Relaxed structures: R-3m PtCoO2(01-12) on P63/mmc Nb2AlC(0001)

2 cells of PtCoO2(01-12) on 4 of Nb2AlC(0001), with [2-1-10] along [1-100]; the film is strained by +0.6% and −4.8% in the plane and +1.7% along its normal. The learned potential PET-MAD placed the film on the substrate, for up to three pairs of terminations. DFT then relaxed up to 6 Å on each side of the interface, with the rest of the substrate held and the rest of the film rigid, and the same atoms of each slab alone.

The interface (8 Al, 8 C, 10 Co, 16 Nb, 20 O and 10 Pt atoms), relaxed in r2SCAN+rVV10:
72
Lattice="0 5.3635 0 -6.1932 0 0 0 0 38.4" pbc="T T F"
Al -6.189 1.786 7.158
Al -3.092 1.786 7.158
Al -4.64 4.467 7.158
Al -1.544 4.467 7.158
Nb -4.646 0.892 9.374
Nb -1.55 0.892 9.374
Nb -3.098 3.574 9.374
Nb -0.001 3.574 9.374
C -3.098 0 10.61
C -0.001 0 10.61
C -4.646 2.682 10.61
C -1.549 2.682 10.61
Nb -3.097 1.788 11.863
Nb 0 1.788 11.863
Nb -4.645 4.47 11.863
Nb -1.548 4.47 11.863
Al -4.645 0.894 14.093
Al -1.548 0.894 14.093
Al -3.097 3.576 14.093
Al 0 3.576 14.093
Nb -3.092 1.792 16.345
Nb -0.006 1.789 16.334
Nb -4.642 4.469 16.326
Nb -1.538 4.476 16.354
C -4.669 2.677 17.549
C -1.575 2.711 17.615
C -6.151 5.348 17.608
C -3.073 5.358 17.616
Nb -4.595 0.911 18.782
Nb -1.489 0.916 18.792
Nb -3.183 3.578 18.817
Nb -0.007 3.543 18.864
O -0.786 2.246 20.482
O -0.769 4.941 20.464
Co -2 3.595 21.058
Co -2.026 0.899 21.154
Pt -5.035 2.256 21.174
Pt -5.033 4.935 21.171
O -3.117 2.264 21.752
O -3.118 4.915 21.758
O -1.403 0.912 23.069
O -1.399 3.592 23.07
Pt -5.689 0.911 23.608
Co -2.578 2.257 23.592
Pt -5.698 3.592 23.637
Co -2.577 4.928 23.594
O -3.764 0.911 24.152
O -3.764 3.593 24.159
O -2.077 2.252 25.424
O -2.077 4.936 25.425
Co -3.258 0.912 25.982
Pt -0.162 2.253 25.981
Co -3.258 3.594 25.982
Pt -0.162 4.935 25.981
O -4.434 2.253 26.539
O -4.434 4.934 26.539
O -2.747 0.911 27.796
O -2.747 3.593 27.796
Pt -0.823 0.911 28.321
Pt -0.823 3.592 28.321
Co -3.915 2.251 28.372
Co -3.915 4.933 28.372
O -5.091 0.91 28.908
O -5.091 3.592 28.908
O -3.421 2.25 30.219
O -3.421 4.931 30.219
Co -4.685 0.908 30.718
Pt -1.467 2.253 30.676
Co -4.685 3.59 30.718
Pt -1.467 4.935 30.676
O -5.787 2.248 31.265
O -5.787 4.93 31.265

The strained slab of R-3m PtCoO2(01-12) alone (10 Co, 20 O and 10 Pt atoms), relaxed in r2SCAN+rVV10:
40
Lattice="0 5.3635 0 -6.1932 0 0 0 0 24" pbc="T T F"
O -0.699 2.252 6.707
O -0.699 4.934 6.707
Co -1.795 0.912 7.253
Pt -5.014 2.253 7.285
Co -1.795 3.594 7.253
Pt -5.014 4.934 7.285
O -3.054 2.252 7.761
O -3.054 4.934 7.761
O -1.391 0.912 9.071
O -1.391 3.593 9.071
Pt -5.674 0.912 9.632
Co -2.577 2.253 9.597
Pt -5.674 3.594 9.632
Co -2.577 4.934 9.597
O -3.759 0.912 10.17
O -3.759 3.593 10.17
O -2.074 2.253 11.444
O -2.074 4.934 11.444
Co -3.254 0.912 12.001
Pt -0.158 2.253 12
Co -3.254 3.593 12.001
Pt -0.158 4.935 12
O -4.429 2.252 12.558
O -4.429 4.934 12.558
O -2.742 0.91 13.814
O -2.742 3.592 13.814
Pt -0.819 0.91 14.339
Pt -0.819 3.592 14.339
Co -3.91 2.25 14.391
Co -3.91 4.932 14.391
O -5.087 0.91 14.927
O -5.087 3.591 14.927
O -3.417 2.249 16.238
O -3.417 4.931 16.238
Co -4.681 0.907 16.736
Pt -1.463 2.253 16.695
Co -4.681 3.589 16.736
Pt -1.463 4.934 16.695
O -5.783 2.248 17.284
O -5.783 4.93 17.284

The interface (8 Al, 8 C, 10 Co, 16 Nb, 20 O and 10 Pt atoms), relaxed in r2SCAN+rVV10:
72
Lattice="0 5.3635 0 -6.1932 0 0 0 0 38.4" pbc="T T F"
Nb -6.191 1.786 7.313
Nb -3.094 1.786 7.313
Nb -4.642 4.468 7.313
Nb -1.546 4.468 7.313
C -4.642 2.679 8.484
C -1.546 2.679 8.484
C -6.19 5.361 8.484
C -3.094 5.361 8.484
Nb -4.641 0.893 9.736
Nb -1.544 0.893 9.736
Nb -6.189 3.575 9.736
Nb -3.092 3.575 9.736
Al -3.097 1.788 11.971
Al 0 1.788 11.971
Al -4.645 4.47 11.971
Al -1.548 4.47 11.971
Nb -4.638 0.9 14.204
Nb -1.54 0.901 14.207
Nb -6.184 3.584 14.204
Nb -3.091 3.584 14.2
C -3.101 0.01 15.457
C -0.007 0.011 15.464
C -4.623 2.701 15.456
C -1.525 2.684 15.451
Nb -6.156 1.802 16.695
Nb -3.072 1.808 16.675
Nb -4.654 4.497 16.698
Nb -1.563 4.463 16.669
Al -1.336 0.932 18.863
Al -3.395 3.544 18.938
Al -4.353 0.9 18.962
Al -0.176 3.591 19.027
O -0.867 2.314 20.291
O -0.828 4.978 20.262
Co -2.128 0.962 21.04
Co -2.122 3.649 20.975
Pt -5.087 2.308 21.062
Pt -5.083 4.991 21.077
O -3.179 2.315 21.694
O -3.177 4.982 21.7
O -1.44 0.97 22.974
O -1.438 3.651 22.96
Pt -5.738 0.97 23.541
Co -2.615 2.314 23.51
Pt -5.74 3.649 23.535
Co -2.614 4.989 23.512
O -3.803 0.97 24.075
O -3.804 3.651 24.073
O -2.11 2.312 25.34
O -2.11 4.993 25.341
Co -3.292 0.97 25.898
Pt -0.197 2.312 25.898
Co -3.292 3.652 25.898
Pt -0.197 4.993 25.898
O -4.468 2.311 26.456
O -4.468 4.993 26.456
O -2.781 0.969 27.712
O -2.781 3.651 27.712
Pt -0.858 0.969 28.237
Pt -0.858 3.65 28.237
Co -3.949 2.309 28.288
Co -3.949 4.991 28.288
O -5.126 0.968 28.825
O -5.126 3.65 28.825
O -3.456 2.308 30.136
O -3.456 4.989 30.136
Co -4.72 0.966 30.634
Pt -1.502 2.311 30.593
Co -4.72 3.648 30.634
Pt -1.502 4.993 30.593
O -5.822 2.307 31.182
O -5.822 4.988 31.182
